Relaxed structures: Ni3InSn2

In Ni3InSn2, one In atom in 6 was replaced by Mg, Ga or Pb. All runs used one cell of 36 atoms, in which the atoms and the lattice relaxed.

Ni3InSn2 (P6/mmm), relaxed in r2SCAN (our DFT code):
{"group": "P6/mmm", "cell": {"a": 5.277, "c": 4.229}, "sites": [["In", "1a", 0, 0, 0], ["Ni", "3f", 0, 0.5, 0], ["Sn", "2d", "1/3", "2/3", 0.5]]}

Ni3InSn2 (P6/mmm), relaxed in BEEF-vdW (VASP):
{"group": "P6/mmm", "cell": {"a": 5.373, "c": 4.295}, "sites": [["In", "1a", 0, 0, 0], ["Ni", "3f", 0, 0.5, 0], ["Sn", "2d", "1/3", "2/3", 0.5]]}

Ni3InSn2 (P6/mmm), relaxed in r2SCAN+SOC (our DFT code):
{"group": "P6/mmm", "cell": {"a": 5.277, "c": 4.228}, "sites": [["In", "1a", 0, 0, 0], ["Ni", "3f", 0, 0.5, 0], ["Sn", "2d", "1/3", "2/3", 0.5]]}

Ni3InSn2 (P6/mmm), relaxed in HSE06 (our DFT code):
{"group": "P6/mmm", "cell": {"a": 5.292, "c": 4.191}, "sites": [["In", "1a", 0, 0, 0], ["Ni", "3f", 0, 0.5, 0], ["Sn", "2d", "1/3", "2/3", 0.5]]}

Mg substituting for In in Ni3InSn2 (P6/mmm), 1 in 6, relaxed in r2SCAN (our DFT code):
{"group": "P6/mmm", "cell": {"a": 9.138, "c": 8.436}, "sites": [["In", "1b", 0, 0, 0.5], ["In", "2c", "1/3", "2/3", 0], ["In", "2d", "1/3", "2/3", 0.5], ["Mg", "1a", 0, 0, 0], ["Ni", "3f", 0, 0.5, 0], ["Ni", "3g", 0, 0.5, 0.5], ["Ni", "6l", 0.1672, 0.3343, 0], ["Ni", "6m", 0.167, 0.3339, 0.5], ["Sn", "12n", 0, 0.3319, 0.2488]]}

Mg substituting for In in Ni3InSn2 (P6/mmm), 1 in 6, relaxed in PBEsol (our DFT code):
{"group": "P6/mmm", "cell": {"a": 9.096, "c": 8.408}, "sites": [["In", "1b", 0, 0, 0.5], ["In", "2c", "1/3", "2/3", 0], ["In", "2d", "1/3", "2/3", 0.5], ["Mg", "1a", 0, 0, 0], ["Ni", "3f", 0, 0.5, 0], ["Ni", "3g", 0, 0.5, 0.5], ["Ni", "6l", 0.1673, 0.3346, 0], ["Ni", "6m", 0.1669, 0.3339, 0.5], ["Sn", "12n", 0, 0.3321, 0.2489]]}

Mg substituting for In in Ni3InSn2 (P6/mmm), 1 in 6, relaxed in BEEF-vdW (VASP):
{"group": "P6/mmm", "cell": {"a": 9.302, "c": 8.57}, "sites": [["In", "1b", 0, 0, 0.5], ["In", "2c", "1/3", "2/3", 0], ["In", "2d", "1/3", "2/3", 0.5], ["Mg", "1a", 0, 0, 0], ["Ni", "3f", 0, 0.5, 0], ["Ni", "3g", 0, 0.5, 0.5], ["Ni", "6l", 0.1665, 0.3331, 0], ["Ni", "6m", 0.167, 0.334, 0.5], ["Sn", "12n", 0, 0.332, 0.2488]]}

Mg substituting for In in Ni3InSn2 (P6/mmm), 1 in 6, relaxed in HSE06 (our DFT code):
{"group": "P6/mmm", "cell": {"a": 9.165, "c": 8.36}, "sites": [["In", "1b", 0, 0, 0.5], ["In", "2c", "1/3", "2/3", 0], ["In", "2d", "1/3", "2/3", 0.5], ["Mg", "1a", 0, 0, 0], ["Ni", "3f", 0, 0.5, 0], ["Ni", "3g", 0, 0.5, 0.5], ["Ni", "6l", 0.1671, 0.3343, 0], ["Ni", "6m", 0.167, 0.334, 0.5], ["Sn", "12n", 0, 0.332, 0.2488]]}

Ga substituting for In in Ni3InSn2 (P6/mmm), 1 in 6, relaxed in r2SCAN (our DFT code):
{"group": "P6/mmm", "cell": {"a": 9.091, "c": 8.477}, "sites": [["Ga", "1a", 0, 0, 0], ["In", "1b", 0, 0, 0.5], ["In", "2c", "1/3", "2/3", 0], ["In", "2d", "1/3", "2/3", 0.5], ["Ni", "3f", 0, 0.5, 0], ["Ni", "3g", 0, 0.5, 0.5], ["Ni", "6l", 0.1616, 0.3232, 0], ["Ni", "6m", 0.1668, 0.3336, 0.5], ["Sn", "12n", 0, 0.333, 0.25]]}

Ga substituting for In in Ni3InSn2 (P6/mmm), 1 in 6, relaxed in PBEsol (our DFT code):
{"group": "P6/mmm", "cell": {"a": 9.049, "c": 8.449}, "sites": [["Ga", "1a", 0, 0, 0], ["In", "1b", 0, 0, 0.5], ["In", "2c", "1/3", "2/3", 0], ["In", "2d", "1/3", "2/3", 0.5], ["Ni", "3f", 0, 0.5, 0], ["Ni", "3g", 0, 0.5, 0.5], ["Ni", "6l", 0.1618, 0.3236, 0], ["Ni", "6m", 0.1668, 0.3335, 0.5], ["Sn", "12n", 0, 0.333, 0.25]]}

Ga substituting for In in Ni3InSn2 (P6/mmm), 1 in 6, relaxed in BEEF-vdW (VASP):
{"group": "P6/mmm", "cell": {"a": 9.257, "c": 8.612}, "sites": [["Ga", "1a", 0, 0, 0], ["In", "1b", 0, 0, 0.5], ["In", "2c", "1/3", "2/3", 0], ["In", "2d", "1/3", "2/3", 0.5], ["Ni", "3f", 0, 0.5, 0], ["Ni", "3g", 0, 0.5, 0.5], ["Ni", "6l", 0.1616, 0.3231, 0], ["Ni", "6m", 0.1668, 0.3336, 0.5], ["Sn", "12n", 0, 0.333, 0.25]]}

Ga substituting for In in Ni3InSn2 (P6/mmm), 1 in 6, relaxed in HSE06 (our DFT code):
{"group": "P6/mmm", "cell": {"a": 9.116, "c": 8.402}, "sites": [["Ga", "1a", 0, 0, 0], ["In", "1b", 0, 0, 0.5], ["In", "2c", "1/3", "2/3", 0], ["In", "2d", "1/3", "2/3", 0.5], ["Ni", "3f", 0, 0.5, 0], ["Ni", "3g", 0, 0.5, 0.5], ["Ni", "6l", 0.162, 0.324, 0], ["Ni", "6m", 0.1668, 0.3335, 0.5], ["Sn", "12n", 0, 0.3329, 0.25]]}

Pb substituting for In in Ni3InSn2 (P6/mmm), 1 in 6, relaxed in r2SCAN (our DFT code):
{"group": "P6/mmm", "cell": {"a": 9.16, "c": 8.466}, "sites": [["In", "1b", 0, 0, 0.5], ["In", "2c", "1/3", "2/3", 0], ["In", "2d", "1/3", "2/3", 0.5], ["Ni", "3f", 0, 0.5, 0], ["Ni", "3g", 0, 0.5, 0.5], ["Ni", "6l", 0.1679, 0.3359, 0], ["Ni", "6m", 0.1666, 0.3332, 0.5], ["Pb", "1a", 0, 0, 0], ["Sn", "12n", 0, 0.3342, 0.2508]]}

Pb substituting for In in Ni3InSn2 (P6/mmm), 1 in 6, relaxed in PBEsol (our DFT code):
{"group": "P6/mmm", "cell": {"a": 9.114, "c": 8.438}, "sites": [["In", "1b", 0, 0, 0.5], ["In", "2c", "1/3", "2/3", 0], ["In", "2d", "1/3", "2/3", 0.5], ["Ni", "3f", 0, 0.5, 0], ["Ni", "3g", 0, 0.5, 0.5], ["Ni", "6l", 0.168, 0.336, 0], ["Ni", "6m", 0.1667, 0.3334, 0.5], ["Pb", "1a", 0, 0, 0], ["Sn", "12n", 0, 0.3341, 0.2507]]}

Pb substituting for In in Ni3InSn2 (P6/mmm), 1 in 6, relaxed in BEEF-vdW (VASP):
{"group": "P6/mmm", "cell": {"a": 9.329, "c": 8.602}, "sites": [["In", "1b", 0, 0, 0.5], ["In", "2c", "1/3", "2/3", 0], ["In", "2d", "1/3", "2/3", 0.5], ["Ni", "3f", 0, 0.5, 0], ["Ni", "3g", 0, 0.5, 0.5], ["Ni", "6l", 0.1686, 0.3371, 0], ["Ni", "6m", 0.1667, 0.3334, 0.5], ["Pb", "1a", 0, 0, 0], ["Sn", "12n", 0, 0.334, 0.2507]]}

Pb substituting for In in Ni3InSn2 (P6/mmm), 1 in 6, relaxed in r2SCAN+SOC (our DFT code):
{"group": "P6/mmm", "cell": {"a": 9.157, "c": 8.464}, "sites": [["In", "1b", 0, 0, 0.5], ["In", "2c", "1/3", "2/3", 0], ["In", "2d", "1/3", "2/3", 0.5], ["Ni", "3f", 0, 0.5, 0], ["Ni", "3g", 0, 0.5, 0.5], ["Ni", "6l", 0.1678, 0.3356, 0], ["Ni", "6m", 0.1666, 0.3332, 0.5], ["Pb", "1a", 0, 0, 0], ["Sn", "12n", 0, 0.3342, 0.2508]]}

Pb substituting for In in Ni3InSn2 (P6/mmm), 1 in 6, relaxed in HSE06 (our DFT code):
{"group": "P6/mmm", "cell": {"a": 9.173, "c": 8.401}, "sites": [["In", "1b", 0, 0, 0.5], ["In", "2c", "1/3", "2/3", 0], ["In", "2d", "1/3", "2/3", 0.5], ["Ni", "3f", 0, 0.5, 0], ["Ni", "3g", 0, 0.5, 0.5], ["Ni", "6l", 0.1675, 0.335, 0], ["Ni", "6m", 0.1666, 0.3332, 0.5], ["Pb", "1a", 0, 0, 0], ["Sn", "12n", 0, 0.3341, 0.2508]]}
